Relaxed structures: P42/nmc ZrO2(001) on Fm-3m LuN(100)

4 cells of ZrO2(001) on 5 of LuN(100), with [010] along [01-3]; the film is strained by +3.7% and +3.7% in the plane and −1.2% along its normal. The learned potential PET-MAD placed the film on the substrate, for up to three pairs of terminations. DFT then relaxed up to 6 Å on each side of the interface, with the rest of the substrate held and the rest of the film rigid, and the same atoms of each slab alone.

The interface (50 Lu, 50 N, 56 O and 28 Zr atoms), relaxed in r2SCAN+rVV10:
184
Lattice="3.3346 6.6692 0 -6.6692 3.3346 0 0 0 56" pbc="T T F"
N 0.001 0.001 7.591
Lu -1.666 1.668 7.59
N -3.334 3.335 7.591
N 0.001 3.335 7.591
Lu -5.001 5.002 7.59
Lu -1.666 5.002 7.59
Lu 1.668 5.002 7.59
N -3.334 6.67 7.591
N 0.001 6.67 7.591
Lu -1.666 8.337 7.59
N -1.667 1.67 9.872
Lu -6.668 3.334 9.891
Lu -3.333 3.334 9.891
Lu 0.002 3.334 9.891
N -5.002 5.004 9.872
N -1.668 5.004 9.872
N 1.667 5.004 9.872
Lu -3.333 6.668 9.891
Lu 0.001 6.668 9.891
N -1.667 8.339 9.872
N 0 0 12.232
Lu -1.667 1.667 12.232
N -3.335 3.335 12.232
N 0 3.335 12.232
Lu -5.002 5.002 12.232
Lu -1.667 5.002 12.232
Lu 1.667 5.002 12.232
N -3.335 6.669 12.232
N 0 6.669 12.232
Lu -1.667 8.336 12.232
Lu 0 0 14.589
N -1.667 1.667 14.589
Lu -3.335 3.335 14.589
Lu 0 3.335 14.589
N -5.002 5.002 14.589
N -1.667 5.002 14.589
N 1.667 5.002 14.589
Lu -3.335 6.669 14.589
Lu 0 6.669 14.589
N -1.667 8.336 14.589
N 0 0 16.947
Lu -1.667 1.667 16.947
N -3.335 3.335 16.947
N 0 3.335 16.947
Lu -5.002 5.002 16.947
Lu -1.667 5.002 16.947
Lu 1.667 5.002 16.947
N -3.335 6.669 16.947
N 0 6.669 16.947
Lu -1.667 8.336 16.947
Lu 0 0 19.305
N -1.667 1.667 19.305
Lu -3.335 3.335 19.305
Lu 0 3.335 19.305
N -5.002 5.002 19.305
N -1.667 5.002 19.305
N 1.667 5.002 19.305
Lu -3.335 6.669 19.305
Lu 0 6.669 19.305
N -1.667 8.336 19.305
N 0 0 21.663
Lu -1.667 1.667 21.663
N -3.335 3.335 21.663
N 0 3.335 21.663
Lu -5.002 5.002 21.663
Lu -1.667 5.002 21.663
Lu 1.667 5.002 21.663
N -3.335 6.669 21.663
N 0 6.669 21.663
Lu -1.667 8.336 21.663
Lu 0 0 24.021
N -1.667 1.667 24.021
Lu -3.335 3.335 24.021
Lu 0 3.335 24.021
N -5.002 5.002 24.021
N -1.667 5.002 24.021
N 1.667 5.002 24.021
Lu -3.335 6.669 24.021
Lu 0 6.669 24.021
N -1.667 8.336 24.021
N -3.362 3.367 26.341
Lu -1.675 1.662 26.376
N 0.037 3.335 26.387
Lu -5 5.016 26.359
Lu -1.666 5 26.372
Lu 1.666 4.985 26.352
N 0.038 6.642 26.354
N -3.369 6.669 26.386
N 3.324 6.672 26.412
Lu -1.665 8.34 26.36
N -1.723 1.695 28.628
N -1.664 4.998 28.588
N -1.613 8.353 28.555
Lu -3.36 3.314 28.71
Lu -0.006 6.715 28.728
Lu -3.328 9.989 28.726
Lu -0.108 3.339 28.769
Lu -3.2 6.653 28.78
N -5.102 5.006 29
N 1.775 4.956 29.03
O 0.199 6.211 30.83
O -0.184 3.036 30.919
O -3.573 3.757 30.862
O -2.876 7.183 30.853
O 3.221 6.689 31.116
Zr -5.315 4.841 31.231
Zr 1.918 5.064 31.174
Zr -1.976 3.089 31.826
Zr -1.305 6.825 31.97
O -4.772 6.564 32.42
O 0.081 8.291 32.677
O -1.793 4.943 32.755
O -4.704 4.179 33.307
O 0.762 5.769 33.372
O -0.991 2.532 33.593
O -2.494 7.602 33.58
Zr -3.827 5.879 34.167
Zr 1.23 7.518 34.326
Zr -5.247 2.64 34.526
Zr -0.387 4.355 34.452
O 2.983 6.834 35.209
O 1.44 3.529 35.263
O -2.062 5.244 35.315
O -3.513 1.909 35.392
O -4.462 4.444 35.97
O 0.549 6.148 35.987
O -0.957 3.051 36.109
O -2.633 8.043 36.138
Zr 0.73 2.286 37.006
Zr -2.605 3.953 37.006
Zr 2.397 5.62 37.006
Zr -0.937 7.288 37.006
O -0.1 0.617 38.003
O -3.434 2.284 38.003
O 1.568 3.951 38.003
O -1.767 5.619 38.003
O -0.933 3.118 38.577
O -4.267 4.785 38.577
O 0.735 6.452 38.577
O -2.6 8.12 38.577
Zr -1.77 1.451 39.575
Zr -5.105 3.118 39.575
Zr -0.103 4.786 39.575
Zr -3.437 6.453 39.575
O -0.102 0.62 40.572
O -3.436 2.287 40.572
O 1.566 3.954 40.572
O -1.769 5.622 40.572
O -0.936 3.119 41.145
O -4.271 4.786 41.145
O 0.731 6.453 41.145
O -2.604 8.121 41.145
Zr 0.73 2.286 42.144
Zr -2.605 3.953 42.144
Zr 2.397 5.62 42.144
Zr -0.937 7.288 42.144
O -0.396 0.767 43.065
O -3.73 2.434 43.065
O 1.272 4.101 43.065
O -2.063 5.769 43.065
O -1.545 3.438 43.968
O -4.879 5.106 43.968
O 0.123 6.773 43.968
O -3.212 8.44 43.968
Zr -2.619 1.858 44.851
Zr -5.954 3.525 44.851
Zr -0.952 5.193 44.851
Zr -4.286 6.86 44.851
O -0.792 1.269 45.683
O -4.126 2.937 45.683
O 0.876 4.604 45.683
O -2.459 6.271 45.683
O -1.402 4.232 46.78
O -4.737 5.899 46.78
O 0.265 7.566 46.78
O -3.069 9.234 46.78
Zr 0.395 3.662 47.579
Zr -2.939 5.329 47.579
Zr 2.062 6.997 47.579
Zr -1.272 8.664 47.579
O -0.479 1.924 48.416
O -3.814 3.591 48.416
O 1.188 5.259 48.416
O -2.146 6.926 48.416

The strained slab of P42/nmc ZrO2(001) alone (56 O and 28 Zr atoms), relaxed in r2SCAN+rVV10:
84
Lattice="3.3346 6.6692 0 -6.6692 3.3346 0 0 0 30.72" pbc="T T F"
O 0.35 3.491 6.529
O -2.985 5.158 6.53
O 2.017 6.825 6.53
O -1.317 8.493 6.53
Zr -1.247 4.289 7.359
Zr -4.582 5.956 7.36
Zr 0.42 7.623 7.36
Zr -2.914 9.29 7.359
O -2.337 2.748 8.163
O -5.672 4.415 8.163
O -0.67 6.082 8.163
O -4.004 7.75 8.163
O -0.304 3.804 9.25
O -1.971 8.806 9.25
O -3.639 5.472 9.25
O 1.362 7.139 9.251
Zr -1.373 2.291 10.091
Zr -4.708 3.958 10.091
Zr 0.294 5.625 10.091
Zr -3.04 7.293 10.09
O 0.204 1.216 10.971
O -3.13 2.883 10.971
O 1.872 4.551 10.971
O -1.464 6.217 10.971
O -0.798 3.409 11.865
O -4.133 5.076 11.865
O 0.868 6.743 11.865
O -2.466 8.411 11.865
Zr 0.721 2.282 12.793
Zr -2.614 3.95 12.793
Zr 2.388 5.617 12.793
Zr -0.947 7.284 12.793
O -0.109 0.613 13.79
O -3.444 2.28 13.79
O 1.558 3.948 13.79
O -1.776 5.615 13.79
O -0.942 3.114 14.364
O -4.277 4.782 14.364
O 0.725 6.449 14.364
O -2.609 8.116 14.364
Zr -1.78 1.447 15.362
Zr -5.114 3.115 15.362
Zr -0.112 4.782 15.362
Zr -3.447 6.449 15.362
O -0.111 0.616 16.359
O -3.446 2.283 16.359
O 1.556 3.951 16.359
O -1.778 5.618 16.359
O -0.946 3.115 16.933
O -4.28 4.782 16.933
O 0.722 6.45 16.933
O -2.613 8.117 16.933
Zr 0.721 2.282 17.931
Zr -2.614 3.95 17.931
Zr 2.388 5.617 17.931
Zr -0.947 7.284 17.931
O -0.405 0.763 18.852
O -3.74 2.43 18.852
O 1.262 4.098 18.852
O -2.072 5.765 18.852
O -1.554 3.435 19.756
O -4.889 5.102 19.756
O 0.113 6.769 19.756
O -3.221 8.437 19.756
Zr -2.628 1.854 20.639
Zr -5.963 3.522 20.639
Zr -0.961 5.189 20.639
Zr -4.296 6.856 20.639
O -0.801 1.266 21.47
O -4.136 2.933 21.47
O 0.866 4.6 21.47
O -2.468 6.268 21.47
O -1.411 4.228 22.567
O -4.746 5.896 22.567
O 0.256 7.563 22.567
O -3.079 9.23 22.567
Zr 0.386 3.659 23.366
Zr -2.949 5.326 23.366
Zr 2.053 6.993 23.366
Zr -1.281 8.66 23.366
O -0.489 1.92 24.203
O -3.823 3.588 24.203
O 1.179 5.255 24.203
O -2.156 6.922 24.203
